Relaxed surfaces of GaNi2Cu (P-3m1)

Miller indices refer to the conventional cell with roughly a = 5.1 Å, c = 12.4 Å. A slab's termination, or an adsorbate's site, needn't be the most stable one. Unless it was free, the lattice is the bulk crystal's, which may come from another functional.

A (0001) slab (6 Cu, 6 Ga and 12 Ni atoms, net moment 2.5 μB), relaxed in r2SCAN:
24
Lattice="5.0544 0 0 -2.5272 4.3773 0 0 0 24.4224" pbc="T T F"
Cu 1.262 0.729 7.111
Cu 3.793 0.729 7.111
Ga 0 2.918 7.072
Cu 2.527 2.92 7.111
Ni -1.256 2.193 9.15
Ni 1.256 2.193 9.15
Ni 0 4.369 9.15
Ga 0 0 9.248
Ni 0 1.471 11.209
Ga 2.527 1.459 11.168
Ni -1.253 3.642 11.209
Ni 1.253 3.642 11.209
Ni 1.274 0.735 13.213
Ni 3.781 0.735 13.213
Ni 2.527 2.906 13.213
Ga 0 2.918 13.254
Ga 0 0 15.175
Ni 2.527 0.008 15.273
Ni 1.271 2.184 15.273
Ni 3.783 2.184 15.273
Cu 0 1.457 17.311
Cu -1.265 3.649 17.311
Cu 1.265 3.649 17.311
Ga 2.527 1.459 17.35

A (0001) slab with C added as an adsorbate (1 C, 18 Cu, 18 Ga and 36 Ni atoms, net moment 7.5 μB), relaxed in r2SCAN with the first 36 atoms held:
73
Lattice="0 8.7545 0 -7.5817 4.3773 0 0 0 24.4224" pbc="T T F"
Ga -5.054 2.918 5.822
Ga 0 2.918 5.822
Ga -2.527 7.295 5.822
Cu -1.262 0.729 5.861
Cu -2.527 2.92 5.861
Cu -6.32 5.106 5.861
Cu -3.789 5.106 5.861
Cu -1.265 5.106 5.861
Cu -5.054 7.297 5.861
Cu 0 7.297 5.861
Cu -6.316 9.483 5.861
Cu -3.793 9.483 5.861
Ni -3.798 2.193 7.9
Ni -1.256 2.193 7.9
Ni -5.054 4.369 7.9
Ni 0 4.369 7.9
Ni -6.325 6.57 7.9
Ni -3.783 6.57 7.9
Ni -1.271 6.57 7.9
Ni -2.527 8.746 7.9
Ni -6.311 10.947 7.9
Ga 0 0 7.998
Ga -2.527 4.377 7.998
Ga -5.054 8.755 7.998
Ga -2.527 1.459 9.918
Ga -5.054 5.836 9.918
Ga 0 5.836 9.918
Ni 0 1.471 9.959
Ni -6.308 3.642 9.959
Ni -3.801 3.642 9.959
Ni -1.253 3.642 9.959
Ni -2.527 5.848 9.959
Ni -6.328 8.019 9.959
Ni -3.781 8.019 9.959
Ni -1.274 8.019 9.959
Ni -5.054 10.225 9.959
Ni -2.528 2.912 11.972
Ga -0.002 2.921 11.994
Ni -6.297 5.11 11.972
Ni -3.797 5.11 11.972
Ni -1.255 5.112 11.958
Ni -5.056 7.292 11.954
Ga -2.526 7.292 11.994
Ni -0.003 7.277 11.966
Ni -6.335 9.491 11.966
Ni -3.778 9.5 11.972
Ni -1.267 9.485 11.954
Ga -5.056 11.672 12.026
Ga -2.502 4.392 13.944
Ga -5.064 8.785 13.91
Ga -7.56 13.108 13.91
Ni -1.25 2.161 14.005
Ni -0.02 4.382 14.033
Ni -1.27 6.547 14.033
Ni -6.315 6.58 13.998
Ni -3.808 6.591 14.005
Ni -2.513 8.75 13.998
Ni -6.343 10.929 14.035
Ni -3.768 2.22 14.065
Ni -5.016 4.382 14.065
Cu -7.478 5.717 16.025
Ga -5.077 5.873 16.045
Cu -6.256 8.065 16.042
Cu -1.198 8.059 16.042
Cu -3.842 8.174 16.025
Ga -2.507 10.176 16.045
Cu -1.05 3.36 16.124
Cu -6.233 3.619 16.087
Cu -2.67 6.165 16.124
Cu -5.037 10.302 16.087
Cu -3.536 3.795 16.207
Ga -0.045 5.811 16.214
C -1.813 4.789 16.902

A (0001) slab with C added as an adsorbate (1 C, 18 Cu, 18 Ga and 36 Ni atoms, net moment 7.6 μB), relaxed in r2SCAN with the first 36 atoms held:
73
Lattice="0 8.7545 0 -7.5817 4.3773 0 0 0 24.4224" pbc="T T F"
Ga -5.054 2.918 5.822
Ga 0 2.918 5.822
Ga -2.527 7.295 5.822
Cu -1.262 0.729 5.861
Cu -2.527 2.92 5.861
Cu -6.32 5.106 5.861
Cu -3.789 5.106 5.861
Cu -1.265 5.106 5.861
Cu -5.054 7.297 5.861
Cu 0 7.297 5.861
Cu -6.316 9.483 5.861
Cu -3.793 9.483 5.861
Ni -3.798 2.193 7.9
Ni -1.256 2.193 7.9
Ni -5.054 4.369 7.9
Ni 0 4.369 7.9
Ni -6.325 6.57 7.9
Ni -3.783 6.57 7.9
Ni -1.271 6.57 7.9
Ni -2.527 8.746 7.9
Ni -6.311 10.947 7.9
Ga 0 0 7.998
Ga -2.527 4.377 7.998
Ga -5.054 8.755 7.998
Ga -2.527 1.459 9.918
Ga -5.054 5.836 9.918
Ga 0 5.836 9.918
Ni 0 1.471 9.959
Ni -6.308 3.642 9.959
Ni -3.801 3.642 9.959
Ni -1.253 3.642 9.959
Ni -2.527 5.848 9.959
Ni -6.328 8.019 9.959
Ni -3.781 8.019 9.959
Ni -1.274 8.019 9.959
Ni -5.054 10.225 9.959
Ni -1.267 0.733 11.958
Ga -5.055 2.928 12.004
Ni -2.524 2.912 11.961
Ni -6.308 5.113 11.955
Ni -3.805 5.112 11.975
Ni -1.251 5.116 11.969
Ga -7.573 7.29 12.004
Ni -5.057 7.281 11.975
Ga -2.534 7.292 12.01
Ni -6.322 9.49 11.961
Ni -3.777 9.49 11.969
Ni -7.58 11.668 11.958
Ga -7.557 4.391 13.926
Ga -2.533 4.388 13.929
Ga -5.048 8.744 13.929
Ni -3.791 2.196 14.008
Ni -1.268 2.192 14.011
Ni -5.068 4.404 14.042
Ni -6.302 6.541 14.042
Ni -3.802 6.559 14.042
Ni -1.236 6.583 14.015
Ni -7.575 8.751 14.008
Ni -2.499 8.77 14.015
Ni -6.317 10.938 14.011
Ga -2.554 1.498 16.045
Cu -1.278 3.682 16.048
Ga -7.562 10.171 16.045
Cu -5.032 10.184 16.048
Cu -0.073 1.565 16.101
Cu -3.771 3.681 16.053
Cu -2.462 5.875 16.063
Cu -6.279 8.025 16.053
Cu -3.725 8.063 16.063
Cu -1.212 8.055 16.057
Cu -6.263 12.286 16.101
Ga -4.866 5.945 16.391
C -6.432 5.041 17.121

A (0001) slab with C added as an adsorbate (1 C, 18 Cu, 18 Ga and 36 Ni atoms, net moment 7.5 μB), relaxed in r2SCAN with the first 36 atoms held:
73
Lattice="0 8.7545 0 -7.5817 4.3773 0 0 0 24.4224" pbc="T T F"
Ga -5.054 2.918 5.822
Ga 0 2.918 5.822
Ga -2.527 7.295 5.822
Cu -1.262 0.729 5.861
Cu -2.527 2.92 5.861
Cu -6.32 5.106 5.861
Cu -3.789 5.106 5.861
Cu -1.265 5.106 5.861
Cu -5.054 7.297 5.861
Cu 0 7.297 5.861
Cu -6.316 9.483 5.861
Cu -3.793 9.483 5.861
Ni -3.798 2.193 7.9
Ni -1.256 2.193 7.9
Ni -5.054 4.369 7.9
Ni 0 4.369 7.9
Ni -6.325 6.57 7.9
Ni -3.783 6.57 7.9
Ni -1.271 6.57 7.9
Ni -2.527 8.746 7.9
Ni -6.311 10.947 7.9
Ga 0 0 7.998
Ga -2.527 4.377 7.998
Ga -5.054 8.755 7.998
Ga -2.527 1.459 9.918
Ga -5.054 5.836 9.918
Ga 0 5.836 9.918
Ni 0 1.471 9.959
Ni -6.308 3.642 9.959
Ni -3.801 3.642 9.959
Ni -1.253 3.642 9.959
Ni -2.527 5.848 9.959
Ni -6.328 8.019 9.959
Ni -3.781 8.019 9.959
Ni -1.274 8.019 9.959
Ni -5.054 10.225 9.959
Ni -1.267 0.731 11.955
Ga -5.043 2.912 12.031
Ni -2.536 2.901 11.977
Ga -0.007 2.913 11.988
Ni -6.301 5.11 11.961
Ni -3.797 5.116 11.972
Ni -1.259 5.107 11.96
Ni -5.052 7.291 11.96
Ga -2.526 7.304 11.988
Ni -6.329 9.485 11.972
Ni -3.78 9.5 11.977
Ni -7.576 11.656 11.961
Ga -7.561 4.365 13.911
Ga -2.542 4.355 13.935
Ga -5.042 8.778 13.935
Ni -1.252 2.166 14.008
Ni -5.043 4.401 14.039
Ni -0.017 4.372 14.01
Ni -1.264 6.543 13.988
Ni -6.299 6.578 13.988
Ni -3.795 6.583 14.01
Ni -2.502 8.756 14.008
Ni -6.333 10.921 14.039
Ni -3.765 2.174 14.102
Cu -1.293 3.637 16.04
Cu -7.516 5.823 16.033
Cu -2.551 5.869 16.042
Cu -6.358 8.03 16.042
Cu -1.219 7.975 16.033
Cu -3.796 8.056 16.04
Cu -6.329 3.654 16.08
Ga -0.067 5.813 16.07
Ga -5.067 5.906 16.07
Ga -2.318 1.339 16.177
Cu -3.851 3.754 16.177
Cu -5.177 10.213 16.177
C -3.78 2.182 17.129

A (0001) slab (18 Cu, 18 Ga and 36 Ni atoms, net moment 7.4 μB), relaxed in r2SCAN with the first 36 atoms held:
72
Lattice="0 8.7545 0 -7.5817 4.3773 0 0 0 24.4224" pbc="T T F"
Ga -5.054 2.918 5.822
Ga 0 2.918 5.822
Ga -2.527 7.295 5.822
Cu -1.262 0.729 5.861
Cu -2.527 2.92 5.861
Cu -6.32 5.106 5.861
Cu -3.789 5.106 5.861
Cu -1.265 5.106 5.861
Cu -5.054 7.297 5.861
Cu 0 7.297 5.861
Cu -6.316 9.483 5.861
Cu -3.793 9.483 5.861
Ni -3.798 2.193 7.9
Ni -1.256 2.193 7.9
Ni -5.054 4.369 7.9
Ni 0 4.369 7.9
Ni -6.325 6.57 7.9
Ni -3.783 6.57 7.9
Ni -1.271 6.57 7.9
Ni -2.527 8.746 7.9
Ni -6.311 10.947 7.9
Ga 0 0 7.998
Ga -2.527 4.377 7.998
Ga -5.054 8.755 7.998
Ga -2.527 1.459 9.918
Ga -5.054 5.836 9.918
Ga 0 5.836 9.918
Ni 0 1.471 9.959
Ni -6.308 3.642 9.959
Ni -3.801 3.642 9.959
Ni -1.253 3.642 9.959
Ni -2.527 5.848 9.959
Ni -6.328 8.019 9.959
Ni -3.781 8.019 9.959
Ni -1.274 8.019 9.959
Ni -5.054 10.225 9.959
Ni -1.273 0.736 11.965
Ga -5.054 2.918 12.007
Ni -2.527 2.907 11.965
Ga 0 2.918 12.006
Ni -6.307 5.113 11.965
Ni -3.8 5.113 11.965
Ni -1.253 5.113 11.965
Ni -5.054 7.284 11.965
Ga -2.527 7.296 12.006
Ni 0.001 7.284 11.965
Ni -6.328 9.49 11.965
Ni -3.78 9.491 11.965
Ga -7.58 4.378 13.927
Ga -2.526 4.378 13.927
Ga -5.053 8.755 13.927
Ni -3.782 2.185 14.026
Ni -1.27 2.185 14.026
Ni -5.053 4.387 14.026
Ni -6.309 6.562 14.026
Ni -3.798 6.562 14.026
Ni -1.256 6.562 14.026
Ni -7.581 8.763 14.026
Ni -2.526 8.764 14.026
Ni -6.325 10.939 14.027
Ga -2.526 1.46 16.107
Cu -6.318 3.65 16.064
Cu -1.263 3.649 16.065
Cu -3.787 3.65 16.062
Cu -7.58 5.835 16.064
Ga -5.053 5.838 16.107
Cu -2.526 5.837 16.065
Cu -6.314 8.027 16.064
Cu -3.791 8.027 16.064
Cu -1.26 8.027 16.064
Ga -7.581 10.214 16.106
Cu -5.052 10.213 16.064

A (0001) slab with CH3 added as an adsorbate (1 C, 18 Cu, 18 Ga, 3 H and 36 Ni atoms, net moment 6.9 μB), relaxed in r2SCAN with the first 36 atoms held:
76
Lattice="0 8.7545 0 -7.5817 4.3773 0 0 0 24.4224" pbc="T T F"
Ga -5.054 2.918 5.822
Ga 0 2.918 5.822
Ga -2.527 7.295 5.822
Cu -1.262 0.729 5.861
Cu -2.527 2.92 5.861
Cu -6.32 5.106 5.861
Cu -3.789 5.106 5.861
Cu -1.265 5.106 5.861
Cu -5.054 7.297 5.861
Cu 0 7.297 5.861
Cu -6.316 9.483 5.861
Cu -3.793 9.483 5.861
Ni -3.798 2.193 7.9
Ni -1.256 2.193 7.9
Ni -5.054 4.369 7.9
Ni 0 4.369 7.9
Ni -6.325 6.57 7.9
Ni -3.783 6.57 7.9
Ni -1.271 6.57 7.9
Ni -2.527 8.746 7.9
Ni -6.311 10.947 7.9
Ga 0 0 7.998
Ga -2.527 4.377 7.998
Ga -5.054 8.755 7.998
Ga -2.527 1.459 9.918
Ga -5.054 5.836 9.918
Ga 0 5.836 9.918
Ni 0 1.471 9.959
Ni -6.308 3.642 9.959
Ni -3.801 3.642 9.959
Ni -1.253 3.642 9.959
Ni -2.527 5.848 9.959
Ni -6.328 8.019 9.959
Ni -3.781 8.019 9.959
Ni -1.274 8.019 9.959
Ni -5.054 10.225 9.959
Ni -1.273 0.744 11.97
Ga -5.051 2.92 11.999
Ni -2.527 2.907 11.964
Ga -0.004 2.92 11.999
Ni -6.301 5.108 11.97
Ni -3.8 5.112 11.964
Ni -1.254 5.112 11.964
Ni -5.047 7.28 11.97
Ga -2.527 7.291 11.999
Ni -0.008 7.28 11.97
Ni -6.335 9.485 11.97
Ni -3.782 9.498 11.97
Ga 0 0 13.918
Ga -2.527 4.377 13.92
Ga -5.054 8.755 13.918
Ni -3.779 2.199 14.041
Ni -1.275 2.199 14.041
Ni -5.04 4.382 14.041
Ni -0.015 4.382 14.041
Ni -6.322 6.568 14.002
Ni -3.788 6.551 14.041
Ni -1.267 6.551 14.041
Ni -2.527 8.75 14.002
Ni -6.314 10.946 14.002
Ga -5.109 5.868 16.034
Ga -7.527 10.245 16.034
Ga -2.527 10.15 16.034
Cu -0.02 1.457 16.059
Cu -6.31 3.666 16.059
Cu -3.775 3.657 16.119
Cu -1.28 3.657 16.119
Cu -2.527 5.818 16.119
Cu -6.326 8.043 16.059
Cu -3.802 8.009 16.059
Cu -1.252 8.009 16.059
Cu -5.035 10.212 16.059
C -2.527 4.377 17.798
H -3.404 3.871 18.229
H -1.65 3.871 18.229
H -2.527 5.39 18.229
